Relaxed crystal structures

Sr15NiCo8Nb8O48 (P1), relaxed in r2SCAN+U:
{"group": "P1", "cell": {"a": 11.304, "b": 11.174, "c": 11.204, "alpha": 91.14, "beta": 120.7, "gamma": 59.44}, "sites": [["Ni", "1a", 0.3487, 0.1248, 0.125], ["Sr", "1a", 0.2457, 0.8766, 0.3741], ["Sr", "1a", 0.247, 0.1262, 0.6253], ["Sr", "1a", 0.2417, 0.8805, 0.8808], ["Sr", "1a", 0.2447, 0.6319, 0.1226], ["Sr", "1a", 0.2452, 0.3685, 0.3691], ["Sr", "1a", 0.2559, 0.6228, 0.6287], ["Sr", "1a", 0.2525, 0.3757, 0.876], ["Sr", "1a", 0.7542, 0.1241, 0.1231], ["Sr", "1a", 0.7518, 0.875, 0.3751], ["Sr", "1a", 0.7554, 0.1257, 0.6328], ["Sr", "1a", 0.7544, 0.873, 0.8729], ["Sr", "1a", 0.748, 0.6221, 0.1247], ["Sr", "1a", 0.7524, 0.3786, 0.3773], ["Sr", "1a", 0.7516, 0.6252, 0.6265], ["Sr", "1a", 0.7529, 0.3719, 0.8785], ["Co", "1a", 0.0007, 0, 0.0018], ["Co", "1a", 0.0032, -0.0003, 0.5028], ["Co", "1a", 0.0013, 0.4951, 0.0006], ["Co", "1a", -0.0002, 0.4985, 0.4993], ["Co", "1a", 0.5076, -0.0047, -0.0019], ["Co", "1a", 0.4962, 0.0004, 0.4952], ["Co", "1a", 0.5, 0.5033, -0.0005], ["Co", "1a", 0.5027, 0.5025, 0.5042], ["Nb", "1a", 0.0013, 0.2482, 0.2496], ["Nb", "1a", 0.0013, 0.2502, 0.7567], ["Nb", "1a", 0.0027, 0.746, 0.2523], ["Nb", "1a", 0.0003, 0.7487, 0.747], ["Nb", "1a", 0.5045, 0.2567, 0.2566], ["Nb", "1a", 0.499, 0.249, 0.7471], ["Nb", "1a", 0.4949, 0.7565, 0.2527], ["Nb", "1a", 0.4987, 0.7535, 0.7526], ["O", "1a", -0.0256, 0.3814, 0.3766], ["O", "1a", -0.0056, 0.1256, 0.1313], ["O", "1a", 0.2379, 0.8683, 0.1196], ["O", "1a", 0.2391, 0.1359, 0.3903], ["O", "1a", -0.0157, 0.3862, 0.1332], ["O", "1a", -0.01, 0.1228, 0.3751], ["O", "1a", -0.0434, 0.3967, 0.8618], ["O", "1a", 0.0423, 0.112, 0.6489], ["O", "1a", 0.2531, 0.8545, 0.6054], ["O", "1a", 0.2558, 0.1434, 0.9085], ["O", "1a", 0.0085, 0.3778, 0.6428], ["O", "1a", -0.0087, 0.1264, 0.8663], ["O", "1a", -0.038, 0.8849, 0.3567], ["O", "1a", 0.0306, 0.609, 0.1284], ["O", "1a", 0.2531, 0.3439, 0.1081], ["O", "1a", 0.2434, 0.6407, 0.3862], ["O", "1a", -0.0115, 0.8757, 0.1231], ["O", "1a", -0.0061, 0.6177, 0.3579], ["O", "1a", -0.0119, 0.875, 0.8668], ["O", "1a", 0.026, 0.6176, 0.6226], ["O", "1a", 0.256, 0.3599, 0.6106], ["O", "1a", 0.2569, 0.6299, 0.8809], ["O", "1a", 0.0048, 0.8793, 0.6273], ["O", "1a", 0.0078, 0.6163, 0.865], ["O", "1a", 0.4651, 0.3795, 0.3747], ["O", "1a", 0.5314, 0.1252, 0.128], ["O", "1a", 0.7401, 0.8566, 0.104], ["O", "1a", 0.7443, 0.143, 0.3963], ["O", "1a", 0.4906, 0.394, 0.141], ["O", "1a", 0.4879, 0.1102, 0.3445], ["O", "1a", 0.4882, 0.3621, 0.8793], ["O", "1a", 0.5216, 0.1225, 0.6138], ["O", "1a", 0.7575, 0.8607, 0.6117], ["O", "1a", 0.7537, 0.1231, 0.8815], ["O", "1a", 0.5087, 0.3788, 0.6423], ["O", "1a", 0.4997, 0.108, 0.8541], ["O", "1a", 0.4824, 0.8656, 0.3931], ["O", "1a", 0.505, 0.6477, 0.1155], ["O", "1a", 0.738, 0.3729, 0.1229], ["O", "1a", 0.7403, 0.6424, 0.3827], ["O", "1a", 0.4816, 0.9088, 0.1463], ["O", "1a", 0.4944, 0.6152, 0.3561], ["O", "1a", 0.4591, 0.8778, 0.8702], ["O", "1a", 0.5276, 0.619, 0.623], ["O", "1a", 0.7555, 0.3588, 0.609], ["O", "1a", 0.7438, 0.6446, 0.8878], ["O", "1a", 0.5001, 0.8857, 0.6427], ["O", "1a", 0.5054, 0.6075, 0.8593]]}

Sr2CoNbO6 (Fm-3m), relaxed in HSE06:
{"group": "Fm-3m", "cell": {"a": 7.743}, "sites": [["Sr", "8c", 0.25, 0.25, 0.25], ["Co", "4a", 0, 0, 0], ["Nb", "4b", 0.5, 0.5, 0.5], ["O", "24e", 0.2465, 0, 0]]}

Sr15HgCo8Nb8O48 (I-4), relaxed in r2SCAN+U:
{"group": "I-4", "cell": {"a": 10.975, "c": 15.538}, "sites": [["Sr", "2a", 0, 0, 0], ["Sr", "2b", 0, 0, 0.5], ["Sr", "2c", 0, 0.5, 0.25], ["Sr", "4e", 0, 0, 0.2501], ["Sr", "4f", 0, 0.5, 0.5015], ["Sr", "8g", 0.2495, 0.2495, 0.0012], ["Sr", "8g", 0.2496, 0.2497, 0.7516], ["Hg", "2d", 0, 0.5, 0.75], ["Co", "8g", 0.0003, 0.7497, 0.1246], ["Co", "8g", 0.001, 0.2494, 0.6255], ["Nb", "8g", 0.0002, 0.2504, 0.3753], ["Nb", "8g", 0.0018, 0.7492, 0.8732], ["O", "8g", 0.0005, 0.7546, 0.2481], ["O", "8g", 0.0008, 0.2393, 0.7476], ["O", "8g", 0.0009, 0.7438, 0.5023], ["O", "8g", 0.0017, 0.2566, 0.0008], ["O", "8g", 0.1095, 0.6154, 0.6328], ["O", "8g", 0.1148, 0.1174, 0.6215], ["O", "8g", 0.1148, 0.1187, 0.1223], ["O", "8g", 0.1152, 0.6192, 0.1269], ["O", "8g", 0.1308, 0.3653, 0.1275], ["O", "8g", 0.1321, 0.864, 0.6223], ["O", "8g", 0.1328, 0.8648, 0.1217], ["O", "8g", 0.1345, 0.3611, 0.6269]]}

NaSr15Co8Nb8O48 (F-43m), relaxed in r2SCAN+U:
{"group": "F-43m", "cell": {"a": 15.515}, "sites": [["Na", "4a", 0, 0, 0], ["Sr", "4b", 0.5, 0.5, 0.5], ["Sr", "4c", 0.25, 0.25, 0.25], ["Sr", "4d", 0.75, 0.75, 0.75], ["Sr", "24f", 0.2486, 0, 0], ["Sr", "24g", 0.0016, 0.25, 0.25], ["Co", "16e", 0.3748, 0.3748, 0.3748], ["Co", "16e", 0.8751, 0.8751, 0.8751], ["Nb", "16e", 0.1232, 0.1232, 0.1232], ["Nb", "16e", 0.625, 0.625, 0.625], ["O", "48h", 0.1249, 0.1249, 0.2519], ["O", "48h", 0.125, 0.125, 0.498], ["O", "48h", 0.1251, 0.1251, 0.752], ["O", "48h", 0.126, 0.126, 0.9976]]}

Sr15BeCo8Nb8O48 (P1), relaxed in r2SCAN+U:
{"group": "P1", "cell": {"a": 10.991, "b": 10.987, "c": 10.987, "alpha": 90.31, "beta": 120.06, "gamma": 59.82}, "sites": [["Be", "1a", 0.3144, 0.1797, 0.0638], ["Sr", "1a", 0.2489, 0.879, 0.3714], ["Sr", "1a", 0.2449, 0.1284, 0.6177], ["Sr", "1a", 0.2512, 0.8764, 0.8791], ["Sr", "1a", 0.2498, 0.6328, 0.1215], ["Sr", "1a", 0.2469, 0.3708, 0.3751], ["Sr", "1a", 0.25, 0.6263, 0.624], ["Sr", "1a", 0.244, 0.3906, 0.859], ["Sr", "1a", 0.7523, 0.1253, 0.1262], ["Sr", "1a", 0.7511, 0.8694, 0.3773], ["Sr", "1a", 0.754, 0.1204, 0.6326], ["Sr", "1a", 0.7501, 0.8746, 0.8747], ["Sr", "1a", 0.7516, 0.6191, 0.129], ["Sr", "1a", 0.7554, 0.3813, 0.3715], ["Sr", "1a", 0.7448, 0.6286, 0.6189], ["Sr", "1a", 0.7506, 0.3724, 0.881], ["Co", "1a", -0.001, 0.0004, -0.0003], ["Co", "1a", 0.0032, -0.0005, 0.5016], ["Co", "1a", -0.0008, 0.4949, -0.0029], ["Co", "1a", -0.0002, 0.4992, 0.4991], ["Co", "1a", 0.5034, -0.0047, 0.0016], ["Co", "1a", 0.5005, 0.0004, 0.5001], ["Co", "1a", 0.4999, 0.5, 0.001], ["Co", "1a", 0.4968, 0.5026, 0.4985], ["Nb", "1a", 0.0066, 0.2452, 0.246], ["Nb", "1a", -0.0104, 0.2545, 0.75], ["Nb", "1a", 0.002, 0.7473, 0.2496], ["Nb", "1a", -0.0007, 0.7512, 0.7495], ["Nb", "1a", 0.5086, 0.2501, 0.2625], ["Nb", "1a", 0.5, 0.2493, 0.7501], ["Nb", "1a", 0.4933, 0.7595, 0.247], ["Nb", "1a", 0.5006, 0.75, 0.7504], ["O", "1a", -0.0052, 0.3791, 0.3733], ["O", "1a", -0.001, 0.1185, 0.1256], ["O", "1a", 0.2446, 0.8725, 0.1168], ["O", "1a", 0.255, 0.1275, 0.3826], ["O", "1a", -0.0131, 0.3837, 0.1176], ["O", "1a", 0.0056, 0.1206, 0.3802], ["O", "1a", -0.0412, 0.3974, 0.8542], ["O", "1a", 0.0297, 0.1103, 0.6407], ["O", "1a", 0.2472, 0.8637, 0.6146], ["O", "1a", 0.2563, 0.1415, 0.9172], ["O", "1a", 0.0086, 0.3711, 0.6291], ["O", "1a", -0.0139, 0.1271, 0.8674], ["O", "1a", -0.0217, 0.8873, 0.3658], ["O", "1a", 0.033, 0.6038, 0.1378], ["O", "1a", 0.2481, 0.3297, 0.0992], ["O", "1a", 0.2532, 0.6343, 0.3905], ["O", "1a", 0.003, 0.8735, 0.1235], ["O", "1a", -0.0035, 0.624, 0.3739], ["O", "1a", -0.0073, 0.8798, 0.8739], ["O", "1a", 0.0054, 0.622, 0.6238], ["O", "1a", 0.2463, 0.3757, 0.6176], ["O", "1a", 0.2531, 0.6297, 0.8767], ["O", "1a", -0.0047, 0.8802, 0.6215], ["O", "1a", 0.0092, 0.6162, 0.8796], ["O", "1a", 0.4658, 0.3978, 0.3554], ["O", "1a", 0.515, 0.1019, 0.1424], ["O", "1a", 0.7477, 0.8657, 0.1087], ["O", "1a", 0.754, 0.1375, 0.3844], ["O", "1a", 0.4902, 0.3742, 0.1165], ["O", "1a", 0.5123, 0.1275, 0.3927], ["O", "1a", 0.4925, 0.3845, 0.8692], ["O", "1a", 0.5069, 0.1144, 0.6322], ["O", "1a", 0.7467, 0.8716, 0.6232], ["O", "1a", 0.7528, 0.1236, 0.882], ["O", "1a", 0.5028, 0.3707, 0.6203], ["O", "1a", 0.494, 0.131, 0.8808], ["O", "1a", 0.4998, 0.8807, 0.3741], ["O", "1a", 0.5054, 0.6156, 0.131], ["O", "1a", 0.7458, 0.3697, 0.1238], ["O", "1a", 0.7538, 0.6231, 0.3824], ["O", "1a", 0.5114, 0.8623, 0.1199], ["O", "1a", 0.4943, 0.6306, 0.3782], ["O", "1a", 0.4728, 0.8958, 0.8586], ["O", "1a", 0.5227, 0.6075, 0.6386], ["O", "1a", 0.7425, 0.367, 0.6035], ["O", "1a", 0.754, 0.6391, 0.8874], ["O", "1a", 0.4971, 0.8738, 0.6172], ["O", "1a", 0.5049, 0.6247, 0.8835]]}

Sr15ZnCo8Nb8O48 (P1), relaxed in r2SCAN+U:
{"group": "P1", "cell": {"a": 10.962, "b": 10.98, "c": 10.974, "alpha": 89.88, "beta": 120.01, "gamma": 60.11}, "sites": [["Zn", "1a", 0.296, 0.067, 0.106], ["Sr", "1a", 0.2506, 0.8769, 0.3749], ["Sr", "1a", 0.2486, 0.1255, 0.6212], ["Sr", "1a", 0.2456, 0.8739, 0.8688], ["Sr", "1a", 0.2471, 0.6236, 0.1234], ["Sr", "1a", 0.2433, 0.3776, 0.3725], ["Sr", "1a", 0.2506, 0.6243, 0.6255], ["Sr", "1a", 0.2537, 0.3732, 0.8771], ["Sr", "1a", 0.7572, 0.1255, 0.1299], ["Sr", "1a", 0.7465, 0.8779, 0.3747], ["Sr", "1a", 0.7455, 0.1268, 0.622], ["Sr", "1a", 0.7513, 0.8747, 0.8749], ["Sr", "1a", 0.7496, 0.6243, 0.1255], ["Sr", "1a", 0.7559, 0.3662, 0.3745], ["Sr", "1a", 0.7574, 0.6225, 0.6316], ["Sr", "1a", 0.7568, 0.3744, 0.882], ["Co", "1a", 0.0072, -0.0013, 0.0055], ["Co", "1a", -0.0014, 0.0002, 0.4998], ["Co", "1a", -0.0004, 0.502, 0.0005], ["Co", "1a", -0.0002, 0.5005, 0.5007], ["Co", "1a", 0.4989, -0.0003, -0.0028], ["Co", "1a", 0.4963, 0.0036, 0.4964], ["Co", "1a", 0.5016, 0.4976, 0.0009], ["Co", "1a", 0.5023, 0.4981, 0.5034], ["Nb", "1a", 0.006, 0.2485, 0.2488], ["Nb", "1a", 0.005, 0.2514, 0.7545], ["Nb", "1a", -0.0011, 0.7518, 0.2504], ["Nb", "1a", -0.0003, 0.7509, 0.7492], ["Nb", "1a", 0.4913, 0.2523, 0.25], ["Nb", "1a", 0.5031, 0.2494, 0.7518], ["Nb", "1a", 0.5, 0.744, 0.2518], ["Nb", "1a", 0.5005, 0.7498, 0.7493], ["O", "1a", -0.0088, 0.3882, 0.3676], ["O", "1a", 0.0062, 0.1104, 0.1379], ["O", "1a", 0.249, 0.8552, 0.1329], ["O", "1a", 0.2537, 0.131, 0.3862], ["O", "1a", -0.0053, 0.3769, 0.1166], ["O", "1a", 0.0015, 0.1299, 0.3862], ["O", "1a", 0.0041, 0.3869, 0.8694], ["O", "1a", -0.0088, 0.1187, 0.6314], ["O", "1a", 0.2462, 0.879, 0.6278], ["O", "1a", 0.2558, 0.1277, 0.8584], ["O", "1a", -0.0155, 0.3778, 0.6099], ["O", "1a", 0.0612, 0.1121, 0.929], ["O", "1a", 0.0074, 0.8807, 0.3741], ["O", "1a", -0.0085, 0.6226, 0.1262], ["O", "1a", 0.2435, 0.3885, 0.1284], ["O", "1a", 0.2546, 0.6281, 0.3678], ["O", "1a", -0.018, 0.8792, 0.1071], ["O", "1a", 0.0129, 0.6233, 0.3901], ["O", "1a", -0.0043, 0.8901, 0.8653], ["O", "1a", 0.0073, 0.6128, 0.6344], ["O", "1a", 0.2476, 0.3664, 0.6282], ["O", "1a", 0.2541, 0.6261, 0.8793], ["O", "1a", -0.0016, 0.8699, 0.6145], ["O", "1a", -0.0009, 0.6328, 0.8841], ["O", "1a", 0.5088, 0.3825, 0.3721], ["O", "1a", 0.4655, 0.1166, 0.1255], ["O", "1a", 0.7447, 0.875, 0.1363], ["O", "1a", 0.7491, 0.1184, 0.3676], ["O", "1a", 0.4987, 0.3635, 0.1126], ["O", "1a", 0.502, 0.1366, 0.3929], ["O", "1a", 0.496, 0.388, 0.8659], ["O", "1a", 0.5103, 0.1081, 0.6392], ["O", "1a", 0.7445, 0.8723, 0.6166], ["O", "1a", 0.7582, 0.1373, 0.8708], ["O", "1a", 0.484, 0.3755, 0.6061], ["O", "1a", 0.5187, 0.1255, 0.8975], ["O", "1a", 0.4708, 0.9113, 0.3403], ["O", "1a", 0.5087, 0.6075, 0.1382], ["O", "1a", 0.7472, 0.3717, 0.122], ["O", "1a", 0.7513, 0.6375, 0.3747], ["O", "1a", 0.478, 0.8739, 0.098], ["O", "1a", 0.5205, 0.624, 0.3998], ["O", "1a", 0.51, 0.8826, 0.8696], ["O", "1a", 0.4963, 0.6151, 0.6313], ["O", "1a", 0.7522, 0.364, 0.6433], ["O", "1a", 0.7538, 0.622, 0.8725], ["O", "1a", 0.4972, 0.867, 0.6085], ["O", "1a", 0.503, 0.6306, 0.8877]]}

Sr15Co8SnNb8O48 (C2), relaxed in r2SCAN+U:
{"group": "C2", "cell": {"a": 15.546, "b": 15.55, "c": 10.992, "beta": 134.97}, "sites": [["Sr", "2a", 0, 0, 0], ["Sr", "2a", 0, 0.2437, 0], ["Sr", "2a", 0, 0.5009, 0], ["Sr", "2a", 0, 0.7487, 0], ["Sr", "2b", 0, 0.2461, 0.5], ["Sr", "2b", 0, 0.4977, 0.5], ["Sr", "2b", 0, 0.746, 0.5], ["Sr", "4c", 0.2492, 0.2471, 0.4999], ["Sr", "4c", 0.2492, 0.2474, 0.9984], ["Sr", "4c", 0.2486, 0.9991, 0.4987], ["Sr", "4c", 0.2488, 0.9995, 0.999], ["Co", "4c", 0.0003, 0.373, 0.2511], ["Co", "4c", 0.0003, 0.8734, 0.7512], ["Co", "4c", 0.2496, 0.1233, 0.2497], ["Co", "4c", 0.2496, 0.6235, 0.2496], ["Sn", "2b", 0, 0.9761, 0.5], ["Nb", "4c", 0.0001, 0.1226, 0.7467], ["Nb", "4c", 0, 0.6232, 0.2503], ["Nb", "4c", 0.2451, 0.3733, 0.2446], ["Nb", "4c", 0.2499, 0.3733, 0.7499], ["O", "4c", 0.0002, 0.2503, 0.2515], ["O", "4c", 0.0001, 0.4963, 0.2485], ["O", "4c", 0.0001, 0.7503, 0.7475], ["O", "4c", 0.0002, 0.9963, 0.7555], ["O", "4c", 0.1168, 0.8763, 0.4958], ["O", "4c", 0.1193, 0.3718, 0.9951], ["O", "4c", 0.1199, 0.3739, 0.4963], ["O", "4c", 0.1202, 0.872, 0.9965], ["O", "4c", 0.1254, 0.1243, 0.2472], ["O", "4c", 0.1251, 0.6243, 0.2468], ["O", "4c", 0.1251, 0.8761, 0.7539], ["O", "4c", 0.1262, 0.374, 0.7562], ["O", "4c", 0.1256, 0.6224, 0.7474], ["O", "4c", 0.1269, 0.3721, 0.258], ["O", "4c", 0.1267, 0.872, 0.2572], ["O", "4c", 0.1278, 0.1244, 0.0038], ["O", "4c", 0.1282, 0.6225, 0.5038], ["O", "4c", 0.1276, 0.6242, 0.0033], ["O", "4c", 0.1288, 0.1252, 0.7533], ["O", "4c", 0.1309, 0.125, 0.5042], ["O", "4c", 0.2442, 0.4999, 0.2441], ["O", "4c", 0.2483, 0.0002, 0.2484], ["O", "4c", 0.2478, 0.7469, 0.7477], ["O", "4c", 0.2491, 0.2465, 0.7492]]}

Sr15PbCo8Nb8O48 (F-43m), relaxed in r2SCAN+U:
{"group": "F-43m", "cell": {"a": 15.549}, "sites": [["Sr", "4a", 0, 0, 0], ["Sr", "4b", 0.5, 0.5, 0.5], ["Sr", "4c", 0.25, 0.25, 0.25], ["Sr", "24f", 0.2501, 0, 0], ["Sr", "24g", 0.5003, 0.25, 0.25], ["Pb", "4d", 0.75, 0.75, 0.75], ["Co", "16e", 0.125, 0.125, 0.125], ["Co", "16e", 0.6247, 0.6247, 0.6247], ["Nb", "16e", 0.375, 0.375, 0.375], ["Nb", "16e", 0.8752, 0.8752, 0.8752], ["O", "48h", 0.1241, 0.1241, 0.748], ["O", "48h", 0.1249, 0.1249, 0.0019], ["O", "48h", 0.125, 0.125, 0.2481], ["O", "48h", 0.1249, 0.1249, 0.5018]]}
